Relaxed surfaces of Zr2Ir3Si4 (Cmce)

Miller indices refer to the conventional cell with roughly a = 5.5 Å, b = 14.4 Å, c = 7.0 Å. A slab's termination, or an adsorbate's site, needn't be the most stable one. Unless it was free, the lattice is the bulk crystal's, which may come from another functional.

A (101) slab (24 Ir, 32 Si and 16 Zr atoms), relaxed in r2SCAN with the first 36 atoms held:
72
Lattice="8.8666 0 0 0 14.2904 0 0 0 22.3317" pbc="T T F"
Zr 8.318 5.743 9.656
Zr 3.885 8.547 9.656
Si 4.297 2.543 9.981
Si 8.731 11.748 9.981
Ir 0 0 10.088
Ir 4.433 0 10.088
Si 6.65 0.906 10.088
Ir 6.65 3.314 10.088
Ir 2.217 3.831 10.088
Si 2.217 6.239 10.088
Si 6.65 8.051 10.088
Ir 6.65 10.46 10.088
Ir 2.217 10.976 10.088
Si 2.217 13.384 10.088
Si 0.136 2.543 10.195
Si 4.569 11.748 10.195
Zr 4.981 5.743 10.52
Zr 0.548 8.547 10.52
Zr 2.185 1.402 11.811
Zr 6.618 12.888 11.811
Si 7.03 4.602 12.136
Si 2.597 9.688 12.136
Si 4.95 0.906 12.244
Ir 4.95 3.314 12.244
Ir 0.516 3.831 12.244
Si 0.516 6.239 12.244
Ir 2.733 7.145 12.244
Ir 7.166 7.145 12.244
Si 4.95 8.051 12.244
Ir 4.95 10.46 12.244
Ir 0.516 10.976 12.244
Si 0.516 13.384 12.244
Si 2.869 4.602 12.351
Si 7.302 9.688 12.351
Zr 7.715 1.402 12.676
Zr 3.281 12.888 12.676
Si 8.529 0.735 7.627
Si 4.096 13.555 7.627
Zr 5.731 1.632 7.721
Zr 1.298 12.658 7.721
Si 6.641 4.475 7.838
Si 1.697 4.691 7.815
Si 6.131 9.6 7.815
Si 2.208 9.816 7.838
Si 3.602 6.427 7.865
Si 8.035 7.864 7.865
Ir 8.665 3.246 8.027
Ir 4.231 11.045 8.027
Ir 5.943 6.814 8.096
Ir 1.51 7.476 8.096
Ir 4.311 4.142 8.183
Ir 8.744 10.148 8.183
Zr 2.272 1.387 8.419
Zr 6.705 12.903 8.419
Zr 4.894 5.758 13.913
Zr 0.461 8.533 13.913
Ir 2.855 3.003 14.149
Ir 7.289 11.287 14.149
Ir 1.224 0.331 14.236
Ir 5.657 13.959 14.236
Ir 7.368 3.9 14.305
Ir 2.935 10.391 14.305
Si 3.565 0.718 14.467
Si 5.469 2.455 14.517
Si 0.525 2.671 14.493
Si 4.958 11.62 14.493
Si 1.036 11.836 14.517
Si 7.998 13.572 14.467
Zr 1.435 5.513 14.611
Zr 5.868 8.777 14.611
Si 7.504 6.41 14.704
Si 3.07 7.88 14.704

A (101) slab with O added as an adsorbate (24 Ir, 1 O, 32 Si and 16 Zr atoms), relaxed in r2SCAN with the first 36 atoms held:
73
Lattice="8.8666 0 0 0 14.2904 0 0 0 22.3317" pbc="T T F"
Si 8.529 0.735 6.377
Si 4.096 13.555 6.377
Zr 5.731 1.632 6.471
Zr 1.298 12.658 6.471
Si 6.641 4.475 6.588
Si 1.697 4.691 6.565
Si 3.602 6.427 6.615
Si 8.035 7.864 6.615
Si 6.131 9.6 6.565
Si 2.208 9.816 6.588
Ir 8.665 3.246 6.777
Ir 5.943 6.814 6.846
Ir 1.51 7.476 6.846
Ir 4.231 11.045 6.777
Ir 4.311 4.142 6.933
Ir 8.744 10.148 6.933
Zr 2.272 1.387 7.169
Zr 6.705 12.903 7.169
Zr 8.318 5.743 8.406
Zr 3.885 8.547 8.406
Si 4.297 2.543 8.731
Si 8.731 11.748 8.731
Ir 0 0 8.838
Ir 4.433 0 8.838
Si 6.65 0.906 8.838
Ir 6.65 3.314 8.838
Ir 2.217 3.831 8.838
Si 2.217 6.239 8.838
Si 6.65 8.051 8.838
Ir 6.65 10.46 8.838
Ir 2.217 10.976 8.838
Si 2.217 13.384 8.838
Si 0.136 2.543 8.945
Si 4.569 11.748 8.945
Zr 4.981 5.743 9.27
Zr 0.548 8.547 9.27
Zr 2.303 1.472 10.547
Zr 6.731 12.813 10.549
Si 7.117 4.667 10.833
Si 2.677 9.608 10.824
Si 0.546 6.254 10.883
Si 5.055 0.836 11.009
Si 3.019 4.542 11.031
Ir 2.774 7.116 10.997
Ir 7.21 7.158 11.038
Si 4.976 8.005 10.954
Si 7.423 9.751 11.046
Ir 5.013 10.401 11.043
Si 0.615 13.467 11.007
Ir 5.093 3.272 11.083
Ir 0.602 3.871 11.051
Ir 0.663 11.045 11.079
Zr 7.702 1.526 11.362
Zr 3.26 12.758 11.354
Zr 0.511 8.557 12.614
Zr 4.928 5.777 12.774
Ir 2.913 3.003 12.896
Ir 7.312 11.311 12.882
Ir 1.285 0.355 12.985
Ir 7.406 3.898 13.019
Ir 2.95 10.379 13.019
Ir 5.703 13.911 12.98
Si 3.621 0.682 13.183
Si 0.561 2.666 13.246
Si 8.042 13.617 13.18
Si 5.506 2.458 13.331
Zr 1.505 5.506 13.281
Si 4.967 11.631 13.254
Si 1.089 11.882 13.319
Si 7.633 6.326 13.417
Si 3.039 7.879 13.433
Zr 5.765 8.827 13.366
O 6.177 6.932 14.162

A (101) slab with O added as an adsorbate (24 Ir, 1 O, 32 Si and 16 Zr atoms), relaxed in r2SCAN with the first 36 atoms held:
73
Lattice="8.8666 0 0 0 14.2904 0 0 0 22.3317" pbc="T T F"
Si 8.529 0.735 6.377
Si 4.096 13.555 6.377
Zr 5.731 1.632 6.471
Zr 1.298 12.658 6.471
Si 6.641 4.475 6.588
Si 1.697 4.691 6.565
Si 3.602 6.427 6.615
Si 8.035 7.864 6.615
Si 6.131 9.6 6.565
Si 2.208 9.816 6.588
Ir 8.665 3.246 6.777
Ir 5.943 6.814 6.846
Ir 1.51 7.476 6.846
Ir 4.231 11.045 6.777
Ir 4.311 4.142 6.933
Ir 8.744 10.148 6.933
Zr 2.272 1.387 7.169
Zr 6.705 12.903 7.169
Zr 8.318 5.743 8.406
Zr 3.885 8.547 8.406
Si 4.297 2.543 8.731
Si 8.731 11.748 8.731
Ir 0 0 8.838
Ir 4.433 0 8.838
Si 6.65 0.906 8.838
Ir 6.65 3.314 8.838
Ir 2.217 3.831 8.838
Si 2.217 6.239 8.838
Si 6.65 8.051 8.838
Ir 6.65 10.46 8.838
Ir 2.217 10.976 8.838
Si 2.217 13.384 8.838
Si 0.136 2.543 8.945
Si 4.569 11.748 8.945
Zr 4.981 5.743 9.27
Zr 0.548 8.547 9.27
Zr 2.299 1.47 10.548
Zr 6.697 12.841 10.517
Si 7.113 4.671 10.836
Si 2.695 9.597 10.842
Si 0.531 6.28 10.889
Si 4.951 8.037 10.941
Si 5.042 0.829 11.009
Si 3.034 4.513 11.024
Ir 2.761 7.107 11.035
Ir 7.195 7.173 11.047
Si 7.458 9.761 11.007
Ir 5.019 10.414 11.037
Si 0.612 13.433 11.005
Ir 5.104 3.245 11.084
Ir 0.589 3.899 11.057
Ir 0.694 11.01 11.133
Zr 3.269 12.764 11.314
Zr 7.708 1.519 11.352
Zr 4.972 5.739 12.675
Ir 7.253 11.468 12.734
Ir 2.926 2.988 12.9
Zr 0.429 8.621 12.874
Ir 1.297 0.32 12.974
Ir 7.388 3.785 13.007
Ir 2.954 10.392 13.033
Ir 5.706 13.943 12.996
Si 3.605 0.652 13.202
Si 0.584 2.645 13.245
Si 4.935 11.638 13.216
Si 5.501 2.343 13.317
Zr 1.59 5.493 13.28
Si 7.646 6.156 13.309
Si 1.228 12.016 13.301
Si 8.04 13.656 13.265
Zr 6.069 8.825 13.37
Si 3.167 7.888 13.454
O 7.849 8.799 14.234

A (101) slab with CO added as an adsorbate (1 C, 24 Ir, 1 O, 32 Si and 16 Zr atoms), relaxed in r2SCAN with the first 36 atoms held:
74
Lattice="8.8666 0 0 0 14.2904 0 0 0 22.3317" pbc="T T F"
Si 8.529 0.735 6.377
Si 4.096 13.555 6.377
Zr 5.731 1.632 6.471
Zr 1.298 12.658 6.471
Si 6.641 4.475 6.588
Si 1.697 4.691 6.565
Si 3.602 6.427 6.615
Si 8.035 7.864 6.615
Si 6.131 9.6 6.565
Si 2.208 9.816 6.588
Ir 8.665 3.246 6.777
Ir 5.943 6.814 6.846
Ir 1.51 7.476 6.846
Ir 4.231 11.045 6.777
Ir 4.311 4.142 6.933
Ir 8.744 10.148 6.933
Zr 2.272 1.387 7.169
Zr 6.705 12.903 7.169
Zr 8.318 5.743 8.406
Zr 3.885 8.547 8.406
Si 4.297 2.543 8.731
Si 8.731 11.748 8.731
Ir 0 0 8.838
Ir 4.433 0 8.838
Si 6.65 0.906 8.838
Ir 6.65 3.314 8.838
Ir 2.217 3.831 8.838
Si 2.217 6.239 8.838
Si 6.65 8.051 8.838
Ir 6.65 10.46 8.838
Ir 2.217 10.976 8.838
Si 2.217 13.384 8.838
Si 0.136 2.543 8.945
Si 4.569 11.748 8.945
Zr 4.981 5.743 9.27
Zr 0.548 8.547 9.27
Zr 2.307 1.477 10.544
Zr 6.73 12.823 10.53
Si 7.091 4.656 10.833
Si 2.731 9.652 10.803
Si 0.522 6.269 10.865
Si 5.046 0.815 11.005
Si 4.944 8.032 11.008
Si 7.465 9.757 11.018
Si 0.636 13.474 11.005
Ir 5.073 3.23 11.071
Ir 0.582 3.898 11.064
Si 2.974 4.538 11.061
Ir 2.718 7.151 11.05
Ir 7.188 7.165 11.07
Ir 5.066 10.414 11.078
Ir 0.685 11.07 11.063
Zr 7.713 1.5 11.335
Zr 3.288 12.766 11.342
Zr 4.849 5.674 12.711
Zr 0.633 8.74 12.73
Ir 7.344 11.365 12.828
Ir 2.875 2.955 12.884
Ir 1.288 0.341 12.989
Ir 7.343 3.751 12.992
Ir 2.965 10.408 13.015
Ir 5.717 13.922 12.981
Si 3.603 0.65 13.203
Si 8.044 13.639 13.232
Si 5.482 2.311 13.309
Si 0.544 2.651 13.269
Si 7.421 6.059 13.333
Si 5.002 11.605 13.254
Si 1.138 11.952 13.305
Zr 1.372 5.626 13.423
Si 3.409 7.947 13.366
Zr 6.184 8.735 13.375
C 0.029 7.081 14.179
O 8.237 8.27 14.379

A (101) slab with CO added as an adsorbate (1 C, 24 Ir, 1 O, 32 Si and 16 Zr atoms), relaxed in r2SCAN with the first 36 atoms held:
74
Lattice="8.8666 0 0 0 14.2904 0 0 0 22.3317" pbc="T T F"
Si 8.529 0.735 6.377
Si 4.096 13.555 6.377
Zr 5.731 1.632 6.471
Zr 1.298 12.658 6.471
Si 6.641 4.475 6.588
Si 1.697 4.691 6.565
Si 3.602 6.427 6.615
Si 8.035 7.864 6.615
Si 6.131 9.6 6.565
Si 2.208 9.816 6.588
Ir 8.665 3.246 6.777
Ir 5.943 6.814 6.846
Ir 1.51 7.476 6.846
Ir 4.231 11.045 6.777
Ir 4.311 4.142 6.933
Ir 8.744 10.148 6.933
Zr 2.272 1.387 7.169
Zr 6.705 12.903 7.169
Zr 8.318 5.743 8.406
Zr 3.885 8.547 8.406
Si 4.297 2.543 8.731
Si 8.731 11.748 8.731
Ir 0 0 8.838
Ir 4.433 0 8.838
Si 6.65 0.906 8.838
Ir 6.65 3.314 8.838
Ir 2.217 3.831 8.838
Si 2.217 6.239 8.838
Si 6.65 8.051 8.838
Ir 6.65 10.46 8.838
Ir 2.217 10.976 8.838
Si 2.217 13.384 8.838
Si 0.136 2.543 8.945
Si 4.569 11.748 8.945
Zr 4.981 5.743 9.27
Zr 0.548 8.547 9.27
Zr 2.302 1.473 10.545
Zr 6.729 12.814 10.545
Si 7.117 4.674 10.829
Si 2.68 9.607 10.842
Si 0.519 6.284 10.911
Si 5.056 0.819 11.007
Si 3.029 4.522 11.026
Ir 2.75 7.117 11.031
Ir 7.177 7.162 11.019
Si 4.948 8.028 10.956
Si 7.432 9.748 11.027
Ir 5.03 10.401 11.047
Si 0.629 13.451 11.002
Ir 5.105 3.238 11.082
Ir 0.592 3.893 11.054
Ir 0.666 11.025 11.087
Zr 7.706 1.533 11.349
Zr 3.266 12.75 11.347
Zr 4.971 5.717 12.693
Zr 0.398 8.609 12.836
Ir 7.335 11.393 12.839
Ir 2.915 2.989 12.888
Ir 1.297 0.349 12.976
Ir 7.395 3.863 13.012
Ir 2.963 10.383 13.033
Ir 5.719 13.919 12.985
Si 3.623 0.664 13.187
Si 0.567 2.659 13.247
Si 4.984 11.604 13.216
Si 8.053 13.645 13.214
Si 5.52 2.392 13.326
Zr 1.542 5.48 13.287
Si 1.14 11.926 13.294
Si 7.616 6.303 13.363
Si 3.198 7.875 13.445
Zr 6 8.746 13.434
C 8.037 8.819 14.585
O 7.117 8.96 15.377

A (101) slab with CO added as an adsorbate (1 C, 24 Ir, 1 O, 32 Si and 16 Zr atoms), relaxed in r2SCAN with the first 36 atoms held:
74
Lattice="8.8666 0 0 0 14.2904 0 0 0 22.3317" pbc="T T F"
Si 8.529 0.735 6.377
Si 4.096 13.555 6.377
Zr 5.731 1.632 6.471
Zr 1.298 12.658 6.471
Si 6.641 4.475 6.588
Si 1.697 4.691 6.565
Si 3.602 6.427 6.615
Si 8.035 7.864 6.615
Si 6.131 9.6 6.565
Si 2.208 9.816 6.588
Ir 8.665 3.246 6.777
Ir 5.943 6.814 6.846
Ir 1.51 7.476 6.846
Ir 4.231 11.045 6.777
Ir 4.311 4.142 6.933
Ir 8.744 10.148 6.933
Zr 2.272 1.387 7.169
Zr 6.705 12.903 7.169
Zr 8.318 5.743 8.406
Zr 3.885 8.547 8.406
Si 4.297 2.543 8.731
Si 8.731 11.748 8.731
Ir 0 0 8.838
Ir 4.433 0 8.838
Si 6.65 0.906 8.838
Ir 6.65 3.314 8.838
Ir 2.217 3.831 8.838
Si 2.217 6.239 8.838
Si 6.65 8.051 8.838
Ir 6.65 10.46 8.838
Ir 2.217 10.976 8.838
Si 2.217 13.384 8.838
Si 0.136 2.543 8.945
Si 4.569 11.748 8.945
Zr 4.981 5.743 9.27
Zr 0.548 8.547 9.27
Zr 2.35 1.509 10.589
Zr 6.737 12.81 10.553
Si 2.677 9.603 10.832
Ir 0.502 3.901 10.937
Si 7.05 4.704 10.86
Si 0.517 6.284 10.908
Si 4.952 8.012 10.917
Si 5.061 0.808 11.015
Ir 2.76 7.13 10.995
Ir 7.184 7.179 11.015
Si 7.44 9.757 11.033
Ir 5.013 10.397 11.046
Si 0.642 13.451 10.985
Ir 5.072 3.224 11.128
Si 2.957 4.458 11.1
Ir 0.668 11.036 11.077
Zr 7.72 1.522 11.359
Zr 3.275 12.754 11.377
Zr 4.924 5.736 12.675
Zr 0.5 8.544 12.657
Ir 1.299 0.332 12.942
Ir 7.343 11.301 12.888
Ir 7.482 3.889 13.011
Ir 2.966 10.351 13.029
Ir 5.751 13.918 13
Si 0.708 2.687 13.06
Si 3.635 0.65 13.209
Si 4.992 11.598 13.248
Si 8.085 13.602 13.23
Si 5.722 2.305 13.338
Ir 3.194 3.076 13.289
Zr 1.436 5.502 13.293
Zr 5.914 8.791 13.304
Si 1.073 11.807 13.338
Si 7.553 6.414 13.456
Si 3.113 7.846 13.452
C 3.26 3.569 15.082
O 3.294 3.883 16.192

A (101) slab (24 Ir, 32 Si and 16 Zr atoms), relaxed in r2SCAN with the first 36 atoms held:
72
Lattice="8.8666 0 0 0 14.2904 0 0 0 22.3317" pbc="T T F"
Si 8.529 0.735 6.377
Si 4.096 13.555 6.377
Zr 5.731 1.632 6.471
Zr 1.298 12.658 6.471
Si 6.641 4.475 6.588
Si 1.697 4.691 6.565
Si 3.602 6.427 6.615
Si 8.035 7.864 6.615
Si 6.131 9.6 6.565
Si 2.208 9.816 6.588
Ir 8.665 3.246 6.777
Ir 5.943 6.814 6.846
Ir 1.51 7.476 6.846
Ir 4.231 11.045 6.777
Ir 4.311 4.142 6.933
Ir 8.744 10.148 6.933
Zr 2.272 1.387 7.169
Zr 6.705 12.903 7.169
Zr 8.318 5.743 8.406
Zr 3.885 8.547 8.406
Si 4.297 2.543 8.731
Si 8.731 11.748 8.731
Ir 0 0 8.838
Ir 4.433 0 8.838
Si 6.65 0.906 8.838
Ir 6.65 3.314 8.838
Ir 2.217 3.831 8.838
Si 2.217 6.239 8.838
Si 6.65 8.051 8.838
Ir 6.65 10.46 8.838
Ir 2.217 10.976 8.838
Si 2.217 13.384 8.838
Si 0.136 2.543 8.945
Si 4.569 11.748 8.945
Zr 4.981 5.743 9.27
Zr 0.548 8.547 9.27
Zr 2.3 1.472 10.547
Zr 6.735 12.819 10.547
Si 7.117 4.674 10.83
Si 2.684 9.617 10.829
Si 0.538 6.274 10.908
Si 4.971 8.017 10.908
Si 5.051 0.823 11.011
Si 3.008 4.536 11.038
Ir 2.769 7.133 11.005
Ir 7.202 7.158 11.006
Si 7.442 9.756 11.038
Si 0.617 13.467 11.011
Ir 5.101 3.249 11.082
Ir 0.592 3.887 11.057
Ir 5.026 10.403 11.056
Ir 0.667 11.042 11.083
Zr 7.696 1.539 11.361
Zr 3.263 12.752 11.361
Zr 4.943 5.727 12.664
Zr 0.509 8.563 12.664
Ir 2.891 2.976 12.88
Ir 7.323 11.313 12.88
Ir 1.272 0.377 12.986
Ir 7.389 3.928 13.028
Ir 2.955 10.364 13.027
Ir 5.704 13.914 12.985
Si 3.611 0.672 13.181
Si 8.044 13.619 13.18
Si 5.516 2.433 13.33
Si 0.541 2.68 13.262
Zr 1.465 5.497 13.301
Zr 5.9 8.794 13.301
Si 4.975 11.611 13.261
Si 1.083 11.859 13.331
Si 7.555 6.438 13.46
Si 3.122 7.854 13.459

A (101) slab (30 Ir, 40 Si and 20 Zr atoms), relaxed in r2SCAN with the first 22 atoms held:
90
Lattice="8.8666 0 0 0 14.2904 0 0 0 24.4873" pbc="T T F"
Zr 4.981 5.743 10.52
Zr 0.548 8.547 10.52
Zr 2.185 1.402 11.811
Zr 6.618 12.888 11.811
Si 7.03 4.602 12.136
Si 2.597 9.688 12.136
Si 4.95 0.906 12.244
Ir 4.95 3.314 12.244
Ir 0.516 3.831 12.244
Si 0.516 6.239 12.244
Ir 2.733 7.145 12.244
Ir 7.166 7.145 12.244
Si 4.95 8.051 12.244
Ir 4.95 10.46 12.244
Ir 0.516 10.976 12.244
Si 0.516 13.384 12.244
Si 2.869 4.602 12.351
Si 7.302 9.688 12.351
Zr 7.715 1.402 12.676
Zr 3.281 12.888 12.676
Zr 4.918 5.743 13.967
Zr 0.485 8.547 13.967
Si 8.535 0.713 7.632
Si 4.102 13.578 7.632
Si 1.825 4.494 7.702
Si 6.258 9.796 7.702
Zr 5.739 1.63 7.765
Si 6.663 4.426 7.8
Si 2.23 9.864 7.8
Zr 1.306 12.66 7.765
Ir 8.698 3.192 8.047
Si 3.599 6.449 7.953
Si 8.032 7.842 7.953
Ir 4.264 11.099 8.047
Ir 5.967 6.7 8.087
Ir 1.534 7.59 8.087
Ir 4.298 4.097 8.17
Ir 8.731 10.194 8.17
Zr 2.279 1.388 8.416
Zr 6.712 12.903 8.416
Zr 8.394 5.598 9.676
Zr 3.96 8.693 9.676
Si 4.223 2.576 10.027
Ir 6.627 3.283 10.037
Ir 2.136 3.864 10.029
Si 2.185 6.296 10.036
Si 6.618 7.995 10.036
Ir 6.569 10.426 10.029
Ir 2.194 11.007 10.037
Si 8.657 11.715 10.027
Ir 4.434 0.006 10.078
Ir 0.001 14.285 10.078
Si 6.664 0.874 10.163
Si 0.1 2.472 10.242
Si 4.533 11.819 10.242
Si 2.231 13.416 10.163
Si 0.933 2.472 14.246
Si 5.366 11.819 14.246
Si 3.235 0.874 14.324
Si 7.669 13.416 14.324
Ir 5.465 0.006 14.409
Ir 1.032 14.285 14.409
Si 5.676 2.576 14.46
Ir 3.273 3.283 14.451
Ir 7.764 3.864 14.459
Si 7.715 6.296 14.451
Si 3.281 7.995 14.451
Ir 3.33 10.426 14.459
Ir 7.706 11.007 14.451
Si 1.243 11.715 14.46
Zr 1.506 5.598 14.811
Zr 5.939 8.693 14.811
Zr 7.62 1.388 16.072
Zr 3.187 12.903 16.072
Ir 5.602 4.097 16.317
Ir 1.168 10.194 16.317
Ir 1.202 3.192 16.441
Ir 3.932 6.7 16.401
Ir 8.366 7.59 16.401
Ir 5.635 11.099 16.441
Si 6.301 6.449 16.535
Si 1.867 7.842 16.535
Zr 4.16 1.63 16.722
Si 3.236 4.426 16.687
Si 7.67 9.864 16.687
Zr 8.593 12.66 16.722
Si 8.074 4.494 16.785
Si 3.641 9.796 16.785
Si 1.364 0.713 16.855
Si 5.798 13.578 16.855

A (151) slab (30 Ir, 40 Si and 20 Zr atoms), relaxed in r2SCAN with the first 28 atoms held:
90
Lattice="8.8666 0 0 -0.3655 12.9316 0 0 0 26.1503" pbc="T T F"
Si 4.204 11.437 11.015
Si 3.917 1.296 11.129
Ir 4.584 9.018 11.073
Si 1.184 4.094 11.448
Ir 0.151 9.304 11.504
Ir 2.884 7.221 12.264
Si 1.851 12.431 12.32
Si 8.35 2.297 12.639
Ir 7.317 7.507 12.695
Zr 5.585 2.932 12.814
Si 7.698 5.088 12.753
Si 3.537 4.909 12.872
Zr 6.253 10.721 12.859
Ir 0 0 13.075
Ir 4.433 0 13.075
Zr 2.248 2.211 13.291
Si 4.965 8.023 13.279
Zr 2.916 10 13.337
Si 0.803 7.844 13.397
Ir 1.184 5.425 13.455
Si 0.151 10.634 13.511
Si 6.65 0.501 13.831
Ir 5.617 5.71 13.886
Ir 8.35 3.628 14.647
Si 7.317 8.837 14.702
Si 4.584 11.636 15.022
Si 4.297 1.494 15.135
Ir 3.917 3.913 15.077
Si 0.152 6.585 7.733
Ir 1.386 1.549 7.871
Si 6.127 9.468 7.888
Ir 5.849 1.643 8.163
Zr 4.48 5.055 8.185
Si 8.061 2.293 8.321
Zr 3.466 10.103 8.298
Si 1.216 12.012 8.285
Si 5.449 12.192 8.31
Si 3.542 2.4 8.395
Ir 2.24 7.313 8.383
Ir 6.873 7.156 8.526
Si 7.35 4.823 8.554
Zr -0.029 9.39 8.585
Zr 1.283 4.182 8.696
Ir 7.834 12.748 8.678
Si 4.578 7.719 8.875
Ir 3.695 0.054 9.085
Si 5.65 3.129 9.92
Ir 6.384 10.778 10.003
Si 2.888 5.924 10.214
Si 2.199 8.617 10.376
Ir 1.929 11.006 10.429
Zr 1.139 1.392 10.474
Si 6.898 8.467 10.524
Zr 0.152 6.511 10.603
Ir 7.843 3.639 10.65
Ir 3.452 3.597 10.756
Si 8.449 11.668 10.815
Zr 5.626 5.803 10.904
Zr 6.693 0.673 10.957
Zr 2.875 7.128 15.247
Zr 1.808 12.258 15.193
Si 0.052 1.263 15.336
Ir 5.049 9.335 15.394
Zr 8.349 6.42 15.547
Ir 0.658 9.293 15.5
Si 1.603 4.465 15.627
Ir 6.572 1.925 15.722
Zr 7.362 11.54 15.677
Si 6.302 4.314 15.775
Si 5.613 7.008 15.936
Ir 2.117 2.153 16.147
Si 2.851 9.802 16.23
Ir 4.806 12.878 17.066
Si 3.923 5.213 17.275
Ir 0.667 0.184 17.472
Zr 7.219 8.75 17.454
Zr 8.53 3.542 17.565
Ir 1.628 5.775 17.624
Si 1.151 8.109 17.596
Si 3.053 0.74 17.84
Ir 6.261 5.618 17.767
Si 4.959 10.532 17.756
Si 0.44 10.639 17.829
Si 7.285 0.92 17.866
Zr 5.035 2.829 17.852
Zr 4.021 7.876 17.965
Ir 2.652 11.289 17.987
Si 2.374 3.463 18.262
Ir 7.115 11.383 18.279
Si 8.349 6.346 18.417

A (011) slab (24 Ir, 32 Si and 16 Zr atoms), relaxed in r2SCAN with the first 26 atoms held:
72
Lattice="5.4909 0 0 0 15.896 0 0 0 26.9268" pbc="T T F"
Ir 1.373 5.731 11.786
Ir 4.118 5.731 11.786
Ir 2.745 1.524 11.899
Zr 0 3.091 11.912
Ir 2.745 9.472 11.899
Zr 0 15.854 11.885
Ir 1.373 13.214 12.012
Ir 4.118 13.214 12.012
Si 2.745 15.059 12.857
Zr 0 8.518 13.14
Si 1.373 11.049 13.066
Si 4.118 11.049 13.066
Si 2.745 7.262 13.168
Zr 2.745 4.004 13.786
Si 0 5.259 13.759
Si 1.373 1.472 13.86
Si 4.118 1.472 13.86
Si 0 13.359 14.07
Ir 1.373 15.203 14.915
Ir 4.118 15.203 14.915
Ir 0 3.049 15.028
Zr 2.745 9.431 15.014
Ir 0 10.997 15.028
Zr 2.745 12.563 15.042
Ir 1.373 6.791 15.141
Ir 4.118 6.791 15.141
Si 1.584 14.32 7.607
Si 3.907 14.32 7.607
Zr 2.745 1.34 7.717
Si 0 2.212 7.721
Si 0 10.365 7.93
Si 0 5.696 8.729
Ir 0 8.113 8.72
Ir 1.413 12.117 8.668
Ir 4.078 12.117 8.668
Ir 0 15.768 8.663
Zr 2.745 9.519 8.896
Ir 1.37 3.729 9.018
Ir 4.121 3.729 9.018
Zr 2.745 6.182 9.126
Si 1.303 1.504 9.978
Si 4.188 1.504 9.978
Si 0 13.621 9.976
Zr 2.745 14.968 10.068
Si 2.745 11.712 10.635
Si 1.268 7.908 10.713
Si 4.223 7.908 10.713
Zr 0 10.597 10.7
Si 2.745 3.877 11.002
Si 0 8.645 15.925
Zr 2.745 1.924 16.227
Si 1.477 4.614 16.214
Si 4.014 4.614 16.214
Si 0 0.809 16.292
Si 1.443 11.017 16.949
Si 4.048 11.017 16.949
Zr 0 13.449 16.859
Si 2.745 14.796 16.951
Zr 0 6.339 17.801
Ir 1.376 8.792 17.909
Ir 4.115 8.792 17.909
Zr 0 3.003 18.031
Ir 2.745 4.409 18.207
Si 2.745 6.826 18.197
Ir 1.333 0.405 18.258
Ir 4.158 0.405 18.258
Ir 2.745 12.649 18.263
Si 2.745 2.156 18.996
Si 2.745 10.309 19.205
Zr 0 11.181 19.21
Si 1.162 14.097 19.32
Si 4.329 14.097 19.32

A (221) slab (30 Ir, 40 Si and 20 Zr atoms), relaxed in r2SCAN with the first 31 atoms held:
90
Lattice="7.6545 0 0 -1.9695 14.837 0 0 0 26.6186" pbc="T T F"
Ir 3.586 1.601 11.215
Zr 5.361 7.9 11.19
Ir 2.601 9.02 11.215
Si 1.389 11.163 11.497
Ir 0 0 11.904
Si 4.296 3.674 12.31
Ir 3.084 5.817 12.592
Zr 0.324 6.937 12.617
Ir 2.099 13.236 12.592
Si 2.374 0.152 12.819
Si 0.354 2.188 12.81
Si -0.631 9.607 12.81
Zr 4.376 10.742 12.875
Ir 6.67 4.152 13.106
Zr -0.661 12.399 13.337
Si 5.331 6.116 13.402
Si 3.311 8.151 13.393
Si 4.347 13.534 13.402
Zr 5.361 1.367 13.595
Ir 2.601 2.487 13.62
Ir 1.617 9.905 13.62
Si 1.389 4.63 13.902
Ir 5.685 8.304 14.309
Si 2.327 11.978 14.715
Zr 0.324 0.404 15.022
Ir 2.099 6.703 14.997
Ir 1.114 14.121 14.997
Si 7.023 3.074 15.215
Si 0.404 8.456 15.224
Si 6.039 10.492 15.215
Zr 4.376 4.208 15.28
Si 6.272 2.037 7.677
Ir 4.939 3.969 7.897
Zr 2.307 5.357 8.022
Si 1.314 8.043 7.968
Ir 4.237 11.377 7.953
Si 2.219 0.521 8.134
Si 2.693 13.195 8.154
Zr 6.341 9.05 8.261
Ir 0.871 2.477 8.42
Si -0.446 4.405 8.417
Si -1.07 11.846 8.367
Si 5.182 6.303 8.56
Ir 4.559 0.677 8.733
Ir 3.616 8.136 8.744
Zr 1.541 10.646 8.693
Zr 5.362 14.454 8.825
Si 3.216 2.814 9.032
Ir -0.02 6.527 9.393
Si 4.363 10.161 9.92
Ir 4.015 4.871 10.238
Zr 0.401 13.451 10.165
Ir 3.19 12.294 10.321
Si 2.397 6.729 10.427
Si 0.369 8.673 10.433
Si 1.31 1.363 10.455
Zr 6.254 2.485 10.51
Ir -0.93 10.683 10.64
Zr 1.268 4.118 10.953
Si 6.301 5.257 10.958
Si 3.293 14.691 10.956
Si 5.41 12.619 11.054
Ir 4.624 12.398 15.595
Si 3.391 1.567 15.736
Zr -0.601 5.821 15.706
Si 3.345 14.41 15.741
Si 4.342 6.91 15.753
Ir 0.603 10.953 15.813
Ir 1.64 3.218 16.008
Zr 3.31 9.699 16.052
Si -0.632 13.083 16.435
Ir 5.687 1.749 16.777
Si 2.355 5.415 17.039
Ir 2.02 0.383 17.358
Ir 0.902 7.525 17.523
Zr 5.843 8.478 17.464
Si 6.101 3.897 17.634
Ir -1.403 11.179 17.628
Zr 1.935 12.598 17.649
Si 0.357 2.059 17.786
Ir 4.676 5.738 17.815
Si 0.555 9.943 18.031
Zr 4.871 14.067 17.953
Si 4.274 0.362 18.231
Zr 3.336 3.024 18.185
Ir 0.662 4.405 18.278
Si 3.252 7.485 18.352
Ir 2.751 9.692 18.568
Si 4.233 11.447 18.626
Si -0.752 6.183 18.673
